Relaxed crystal structures

TiW(PO4)3 (R3c), relaxed in r2SCAN+U:
{"group": "R3c", "cell": {"a": 8.646, "c": 21.452}, "sites": [["Ti", "6a", 0, 0, 0.0001], ["W", "6a", 0, 0, 0.2197], ["P", "18b", 0.0035, 0.2866, 0.1098], ["O", "18b", 0.0223, 0.1931, 0.0533], ["O", "18b", 0.0278, 0.1967, 0.7716], ["O", "18b", 0.1568, 0.4665, 0.8363], ["O", "18b", 0.1662, 0.4708, 0.1163]]}

TiWO2(PO4)2 (Pmn21), relaxed in r2SCAN+U:
{"group": "Pmn2_1", "cell": {"a": 5.276, "b": 11.137, "c": 6.603}, "sites": [["W", "2a", 0, 0.8078, 0.165], ["Ti", "2a", 0, 0.3163, 0.3245], ["P", "2a", 0, 0.0973, 0.9838], ["P", "2a", 0, 0.5936, 0.535], ["O", "4b", 0.2496, 0.7517, 0.0133], ["O", "4b", 0.2602, 0.8768, 0.3635], ["O", "4b", 0.2629, 0.3751, 0.1545], ["O", "2a", 0, 0.6662, 0.3358], ["O", "2a", 0, 0.1648, 0.1841], ["O", "2a", 0, 0.9616, 0.035], ["O", "2a", 0, 0.4609, 0.4834]]}

W2O3(PO4)2 (Pnma), relaxed in r2SCAN+U:
{"group": "Pnma", "cell": {"a": 15.486, "b": 6.354, "c": 7.96}, "sites": [["W", "4c", 0.2182, 0.25, 0.1184], ["W", "4c", 0.0537, 0.25, 0.7578], ["P", "4c", 0.9935, 0.25, 0.1611], ["P", "4c", 0.2436, 0.25, 0.5573], ["O", "4c", 0.1608, 0.25, 0.9246], ["O", "4c", 0.3205, 0.25, 0.0461], ["O", "4c", 0.9708, 0.25, 0.6207], ["O", "4c", 0.2517, 0.25, 0.3677], ["O", "4c", 0.0847, 0.25, 0.2239], ["O", "4c", 0.9869, 0.25, 0.9658], ["O", "4c", 0.1453, 0.25, 0.5965], ["O", "8d", 0.0586, 0.5556, 0.7816], ["O", "8d", 0.2126, 0.5597, 0.1384]]}

Ti5W7O20(PO4)8 (P-1), relaxed in r2SCAN+U:
{"group": "P-1", "cell": {"a": 14.208, "b": 10.502, "c": 6.563, "alpha": 89.99, "beta": 89.77, "gamma": 89.05}, "sites": [["Ti", "1a", 0, 0, 0], ["Ti", "2i", 0.1145, 0.2527, 0.3375], ["Ti", "2i", 0.4906, 0.2485, 0.4987], ["W", "1c", 0, 0.5, 0], ["W", "2i", 0.0984, 0.7515, 0.3328], ["W", "2i", 0.3962, -0.0042, 0.825], ["W", "2i", 0.397, 0.506, 0.8245], ["P", "2i", 0.1683, 0.9984, 0.6356], ["P", "2i", 0.1719, 0.4941, 0.6383], ["P", "2i", 0.3249, 0.2601, 0.1248], ["P", "2i", 0.3311, 0.7607, 0.1507], ["O", "2i", 0.0393, 0.1367, 0.1789], ["O", "2i", 0.0685, 0.6264, 0.1403], ["O", "2i", 0.0447, 0.3764, 0.1814], ["O", "2i", 0.0749, 0.882, 0.1578], ["O", "2i", 1.0146, 0.2506, 0.5537], ["O", "2i", 0.1065, 0.03, 0.8181], ["O", "2i", 0.1095, 0.4671, 0.8268], ["O", "2i", 0.1595, 0.0977, 0.4677], ["O", "2i", 0.1332, 0.6089, 0.5258], ["O", "2i", 0.1764, 0.3763, 0.506], ["O", "2i", 0.1441, 0.8677, 0.5468], ["O", "2i", 0.2196, 0.2453, 0.1681], ["O", "2i", 0.2327, 0.7392, 0.2401], ["O", "2i", 0.444, 0.0999, 0.6342], ["O", "2i", 0.4531, 0.6076, 0.6454], ["O", "2i", 0.4364, 0.8549, 0.7003], ["O", "2i", 0.4254, 0.3632, 0.6849], ["O", "1d", 0.5, 0, 0], ["O", "1e", 0.5, 0.5, 0], ["O", "2i", 0.3834, 0.248, 0.3196], ["O", "2i", 0.4028, 0.7549, 0.3233], ["O", "2i", 0.3527, 0.1555, 0.9741], ["O", "2i", 0.3528, 0.6565, 0.9946], ["O", "2i", 0.3325, 0.8919, 0.0484], ["O", "2i", 0.3358, 0.3933, 0.0357], ["O", "2i", 0.272, -0.0067, 0.6998], ["O", "2i", 0.2713, 0.5244, 0.7092]]}

TiW2O5(PO4)2 (P21), relaxed in r2SCAN+U:
{"group": "P2_1", "cell": {"a": 14.491, "b": 5.222, "c": 6.538, "beta": 80.37}, "sites": [["W", "2a", 0.0514, 0.2248, 0.1504], ["W", "2a", 0.4508, 0.26, 0.1984], ["Ti", "2a", 0.3422, 0.7563, 0.5373], ["P", "2a", 0.1206, 0.7187, 0.4309], ["P", "2a", 0.2767, 0.2655, 0.8674], ["O", "2a", 0.9921, 0.0128, 0.9795], ["O", "2a", 0.0956, 0.4543, 0.3465], ["O", "2a", 0.0768, 0.9239, 0.3027], ["O", "2a", 0.1655, 0.2209, 0.9907], ["O", "2a", 0.0685, 0.7375, 0.655], ["O", "2a", 0.2223, 0.7568, 0.4117], ["O", "2a", 0.2704, 0.5288, 0.7792], ["O", "2a", 0.287, 0.0511, 0.7123], ["O", "2a", 0.3329, 0.239, 0.0388], ["O", "2a", 0.376, 0.4488, 0.3957], ["O", "2a", 0.3973, 0.9514, 0.3288], ["O", "2a", 0.5517, 0.25, 0.3219], ["O", "2a", 0.5103, 0.0323, 0.9717]]}

W2O3(PO4)2 (P21/c), relaxed in r2SCAN+U:
{"group": "P2_1/n", "cell": {"a": 4.956, "b": 10.686, "c": 7.282, "beta": 98.3}, "sites": [["W", "4e", 0.2381, 0.0556, 0.2093], ["P", "4e", 0.7685, 0.1669, 0.4774], ["O", "2a", 0, 0, 0], ["O", "4e", 0.5169, 0.971, 0.1814], ["O", "4e", 0.4604, 0.1452, 0.4235], ["O", "4e", 0.9236, 0.1589, 0.314], ["O", "4e", 0.1175, 0.9303, 0.3728], ["O", "4e", 0.3053, 0.2038, 0.0693]]}

W2O3(PO4)2 (P21/c), relaxed in r2SCAN+U:
{"group": "P2_1/c", "cell": {"a": 4.938, "b": 6.777, "c": 11.627, "beta": 98.62}, "sites": [["W", "4e", 0.239, 0.1836, 0.0867], ["P", "4e", 0.7289, 0.5178, 0.143], ["O", "2a", 0, 0, 0], ["O", "4e", 0.5321, 0.0528, 0.1133], ["O", "4e", 0.4484, 0.4285, 0.1534], ["O", "4e", 0.9146, 0.3704, 0.097], ["O", "4e", 0.3025, 0.3044, 0.9406], ["O", "4e", 0.1438, 0.1028, 0.2377]]}

W4O5(PO4)4 (P1), relaxed in r2SCAN+U:
{"group": "P1", "cell": {"a": 8.328, "b": 8.825, "c": 11.034, "alpha": 90.06, "beta": 90.03, "gamma": 107.89}, "sites": [["W", "1a", 0, 0, 0], ["W", "1a", 0.0013, 0.5006, 0.3821], ["W", "1a", 0.4345, 0.5513, 0.5033], ["W", "1a", 0.4361, 0.0659, 0.8796], ["W", "1a", 0.5064, 0.9787, 0.385], ["W", "1a", 0.5183, 0.4876, 0.0014], ["W", "1a", 0.9456, 0.0532, 0.4958], ["W", "1a", 0.954, 0.557, 0.8813], ["P", "1a", 0.1038, 0.8792, 0.2812], ["P", "1a", 0.1092, 0.3802, 0.1004], ["P", "1a", 0.3381, 0.1515, 0.5967], ["P", "1a", 0.343, 0.6609, 0.7835], ["P", "1a", 0.6089, 0.3865, 0.2824], ["P", "1a", 0.6094, 0.891, 0.0987], ["P", "1a", 0.843, 0.6747, 0.6012], ["P", "1a", 0.8449, 0.1771, 0.7783], ["O", "1a", 0.0598, 0.9113, 0.1502], ["O", "1a", 0.0635, 0.4145, 0.23], ["O", "1a", 0.0784, 0.2066, 0.4173], ["O", "1a", 0.0883, 0.7067, 0.9622], ["O", "1a", 0.0976, 0.7065, 0.2874], ["O", "1a", 0.099, 0.207, 0.0945], ["O", "1a", 0.1603, 0.0392, 0.5795], ["O", "1a", 0.1631, 0.5466, 0.7939], ["O", "1a", 0.2096, 0.0187, 0.9373], ["O", "1a", 0.2106, 0.5179, 0.4451], ["O", "1a", 0.2793, 0.9833, 0.3205], ["O", "1a", 0.2893, 0.4803, 0.0643], ["O", "1a", 0.3617, 0.8348, 0.8], ["O", "1a", 0.3625, 0.3259, 0.5672], ["O", "1a", 0.3767, 0.1448, 0.7328], ["O", "1a", 0.3908, 0.6361, 0.6495], ["O", "1a", 0.4626, 0.5986, 0.8581], ["O", "1a", 0.4668, 0.0876, 0.5332], ["O", "1a", 0.4727, 0.7793, 0.4409], ["O", "1a", 0.4781, 0.274, 0.9409], ["O", "1a", 0.5013, 0.4704, 0.3598], ["O", "1a", 0.5025, 0.9613, 0.0115], ["O", "1a", 0.5386, 0.9065, 0.223], ["O", "1a", 0.5446, 0.386, 0.1534], ["O", "1a", 0.5798, 0.217, 0.3212], ["O", "1a", 0.5886, 0.7178, 0.0743], ["O", "1a", 0.6627, 0.0768, 0.8041], ["O", "1a", 0.666, 0.5627, 0.5739], ["O", "1a", 0.74, 0.0383, 0.4334], ["O", "1a", 0.7413, 0.5356, 0.949], ["O", "1a", 0.79, 0.0037, 0.0925], ["O", "1a", 0.7897, 0.4983, 0.2876], ["O", "1a", 0.8427, 0.8451, 0.5917], ["O", "1a", 0.8548, 0.3511, 0.7876], ["O", "1a", 0.8675, 0.3524, 0.4645], ["O", "1a", 0.8681, 0.8462, 0.9204], ["O", "1a", 0.8996, 0.6487, 0.7311], ["O", "1a", 0.9028, 0.1467, 0.6514], ["O", "1a", 0.9664, 0.1447, 0.8735], ["O", "1a", 0.9696, 0.9052, 0.3673], ["O", "1a", 0.9721, 0.6483, 0.5094], ["O", "1a", 0.9813, 0.4109, 0.01]]}

TiW3O5(PO4)4 (Pc), no spin, relaxed in r2SCAN+U:
{"group": "Pc", "cell": {"a": 8.146, "b": 10.76, "c": 9.353, "beta": 110.23}, "sites": [["Ti", "2a", 0, 0.1744, 0], ["W", "2a", 0.0812, 0.3107, 0.5174], ["W", "2a", 0.5232, 0.1888, 0.5488], ["W", "2a", 0.5932, 0.3032, 0.0242], ["P", "2a", 0.1883, 0.4122, 0.8954], ["P", "2a", 0.4204, 0.0923, 0.1795], ["P", "2a", 0.6807, 0.4167, 0.39], ["P", "2a", 0.919, 0.0782, 0.6612], ["O", "2a", 0.0435, 0.1834, 0.6526], ["O", "2a", 0.0528, 0.3251, 0.9242], ["O", "2a", 0.1298, 0.4542, 0.4184], ["O", "2a", 0.1866, 0.4022, 0.7335], ["O", "2a", 0.2455, 0.1337, 0.0637], ["O", "2a", 0.309, 0.2533, 0.5429], ["O", "2a", 0.367, 0.3919, 0.0183], ["O", "2a", 0.4149, 0.0953, 0.3397], ["O", "2a", 0.4678, 0.0391, 0.6402], ["O", "2a", 0.4693, 0.217, 0.8747], ["O", "2a", 0.5511, 0.3198, 0.4136], ["O", "2a", 0.5657, 0.1803, 0.1689], ["O", "2a", 0.6204, 0.4539, 0.9177], ["O", "2a", 0.6591, 0.2636, 0.7038], ["O", "2a", 0.6868, 0.4072, 0.231], ["O", "2a", 0.7369, 0.0953, 0.5414], ["O", "2a", 0.813, 0.2508, 0.04], ["O", "2a", 0.8624, 0.3943, 0.5127], ["O", "2a", 0.9099, 0.0829, 0.824], ["O", "2a", 0.9759, 0.2262, 0.36], ["O", "2a", 0.9937, 0.0455, 0.14]]}

Ti5W4O12(PO4)7 (P1), relaxed in r2SCAN+U:
{"group": "P1", "cell": {"a": 10.481, "b": 11.169, "c": 6.579, "alpha": 89.53, "beta": 90.58, "gamma": 90.84}, "sites": [["Ti", "1a", 0, 0.815, 0.17], ["Ti", "1a", 0.0257, 0.2896, 0.3266], ["Ti", "1a", 0.5245, 0.3085, 0.3398], ["Ti", "1a", 0.2744, 0.6749, 0.8542], ["Ti", "1a", 0.7571, 0.6766, 0.8664], ["W", "1a", 0.5174, 0.8075, 0.1953], ["W", "1a", 0.2723, 0.1815, 0.678], ["W", "1a", 0.7705, 0.1881, 0.6805], ["W", "1a", 0.9996, 0.5771, 0.5582], ["P", "1a", 0.0267, 0.0874, 0.9838], ["P", "1a", 0.5293, 0.0918, 1.0008], ["P", "1a", 0.2602, 0.894, 0.4886], ["P", "1a", 0.7605, 0.8979, 0.5004], ["P", "1a", 0.5032, 0.5845, 0.5642], ["P", "1a", 0.2792, 0.3928, 0.0459], ["P", "1a", 0.7794, 0.3958, 0.0547], ["O", "1a", 0.1539, 0.7546, 0.038], ["O", "1a", 0.6539, 0.7546, 0.0671], ["O", "1a", 0.4044, 0.7366, 1.0193], ["O", "1a", 0.9042, 0.7309, 0.9918], ["O", "1a", 0.1359, 0.88, 0.3719], ["O", "1a", 0.6278, 0.8912, 0.3985], ["O", "1a", 0.3734, 0.8723, 0.3488], ["O", "1a", 0.8642, 0.8698, 0.3495], ["O", "1a", 0.1065, 0.6328, 0.7441], ["O", "1a", 0.597, 0.6241, 0.7268], ["O", "1a", 0.3672, 0.5913, 0.6465], ["O", "1a", 0.8426, 0.5829, 0.6531], ["O", "1a", 0.1305, 0.2164, 0.5424], ["O", "1a", 0.6279, 0.2301, 0.5534], ["O", "1a", 0.379, 0.2495, 0.5025], ["O", "1a", 0.8753, 0.2484, 0.494], ["O", "1a", 0.1611, 0.1103, 0.9036], ["O", "1a", 0.6609, 0.1135, 0.9086], ["O", "1a", 0.4223, 0.1283, 0.8555], ["O", "1a", 0.9249, 0.1434, 0.8478], ["O", "1a", 0.1747, 0.3427, 0.1842], ["O", "1a", 0.6776, 0.3446, 0.1958], ["O", "1a", 0.411, 0.3714, 0.1391], ["O", "1a", 0.913, 0.3737, 0.1432], ["O", "1a", 0.0102, 0.6641, 0.3367], ["O", "1a", 0.5136, 0.6715, 0.3774], ["O", "1a", 0.2704, 0.3271, 0.84], ["O", "1a", 0.7704, 0.3326, 0.8459], ["O", "1a", 0.0161, 0.1421, 0.1967], ["O", "1a", 0.5174, 0.1538, 0.2044], ["O", "1a", 0.2711, 0.8139, 0.6756], ["O", "1a", 0.7638, 0.8165, 0.6855], ["O", "1a", 0.0008, 0.9537, 0.0025], ["O", "1a", 0.5155, 0.9546, 0.0404], ["O", "1a", 0.2769, 0.0249, 0.562], ["O", "1a", 0.7772, 0.0294, 0.5706], ["O", "1a", 0.0419, 0.4282, 0.5057], ["O", "1a", 0.5288, 0.4585, 0.4873], ["O", "1a", 0.2625, 0.5261, 1.0098], ["O", "1a", 0.7584, 0.5288, 1.0247]]}

TiWO2(PO4)2 (P21), relaxed in r2SCAN+U:
{"group": "P2_1", "cell": {"a": 11.083, "b": 5.197, "c": 13.11, "beta": 90.17}, "sites": [["W", "2a", 0.0648, 0.24, 0.0862], ["W", "2a", 0.5603, 0.2594, 0.1752], ["Ti", "2a", 0.0572, 0.2467, 0.5762], ["Ti", "2a", 0.4347, 0.7667, 0.3461], ["P", "2a", 0.1628, 0.7362, 0.2367], ["P", "2a", 0.1513, 0.7228, 0.7316], ["P", "2a", 0.3406, 0.274, 0.4825], ["P", "2a", 0.6498, 0.7789, 0.0124], ["O", "2a", 0.9929, 0.0299, 0.9866], ["O", "2a", 0.1374, 0.4713, 0.1833], ["O", "2a", 0.1237, 0.9422, 0.1549], ["O", "2a", 0.9255, 0.2308, 0.1645], ["O", "2a", 0.2123, 0.246, 0.009], ["O", "2a", 0.9802, 0.0419, 0.4863], ["O", "2a", 0.1469, 0.453, 0.6932], ["O", "2a", 0.1059, 0.9345, 0.6663], ["O", "2a", 0.9097, 0.2668, 0.6692], ["O", "2a", 0.212, 0.214, 0.5083], ["O", "2a", 0.523, 0.9716, 0.2374], ["O", "2a", 0.3529, 0.5459, 0.4366], ["O", "2a", 0.3858, 0.0799, 0.4027], ["O", "2a", 0.5792, 0.7558, 0.4224], ["O", "2a", 0.2973, 0.7628, 0.2495], ["O", "2a", 0.4965, 0.4709, 0.2647], ["O", "2a", 0.6329, 0.0466, 0.0557], ["O", "2a", 0.6094, 0.5661, 0.0825], ["O", "2a", 0.4121, 0.2562, 0.0921], ["O", "2a", 0.7198, 0.2853, 0.2276]]}

TiWO2(PO4)2 (P21), relaxed in r2SCANh:
{"group": "P2_1", "cell": {"a": 11.054, "b": 5.19, "c": 13.077, "beta": 90.22}, "sites": [["W", "2a", 0.0647, 0.24, 0.0861], ["W", "2a", 0.5603, 0.2609, 0.1755], ["Ti", "2a", 0.0565, 0.2481, 0.5763], ["Ti", "2a", 0.4341, 0.7689, 0.3463], ["P", "2a", 0.1629, 0.7375, 0.237], ["P", "2a", 0.1507, 0.7256, 0.7316], ["P", "2a", 0.3405, 0.2756, 0.4828], ["P", "2a", 0.6498, 0.7792, 0.0126], ["O", "2a", 0.993, 0.0318, 0.9877], ["O", "2a", 0.137, 0.4768, 0.1817], ["O", "2a", 0.1233, 0.9481, 0.157], ["O", "2a", 0.9259, 0.2368, 0.1644], ["O", "2a", 0.2123, 0.2468, 0.0099], ["O", "2a", 0.9818, 0.0425, 0.4861], ["O", "2a", 0.144, 0.4561, 0.6938], ["O", "2a", 0.1068, 0.9379, 0.6661], ["O", "2a", 0.909, 0.2642, 0.6684], ["O", "2a", 0.2119, 0.2205, 0.5097], ["O", "2a", 0.522, 0.9753, 0.238], ["O", "2a", 0.3538, 0.5451, 0.4353], ["O", "2a", 0.384, 0.0781, 0.4037], ["O", "2a", 0.578, 0.7591, 0.4227], ["O", "2a", 0.2974, 0.7642, 0.2498], ["O", "2a", 0.4973, 0.4743, 0.264], ["O", "2a", 0.6331, 0.0454, 0.0568], ["O", "2a", 0.6107, 0.5648, 0.0822], ["O", "2a", 0.413, 0.2581, 0.0915], ["O", "2a", 0.7198, 0.2842, 0.228]]}
